Relaxed crystal structures

LaNi2Ge2 (P4/nmm), relaxed in r2SCAN:
{"group": "P4/nmm", "origin": 2, "cell": {"a": 4.198, "c": 9.687}, "sites": [["La", "2c", 0.25, 0.25, 0.7493], ["Ge", "2a", 0.75, 0.25, 0], ["Ni", "2c", 0.25, 0.25, 0.1227], ["Ni", "2b", 0.75, 0.25, 0.5], ["Ge", "2c", 0.25, 0.25, 0.3762]]}

Sc2Ni2Ge (I4/mmm), relaxed in r2SCAN:
{"group": "I4/mmm", "cell": {"a": 3.31, "c": 15.338}, "sites": [["Ge", "2a", 0, 0, 0], ["Ni", "4d", 0, 0.5, 0.25], ["Sc", "4e", 0, 0, 0.3832]]}
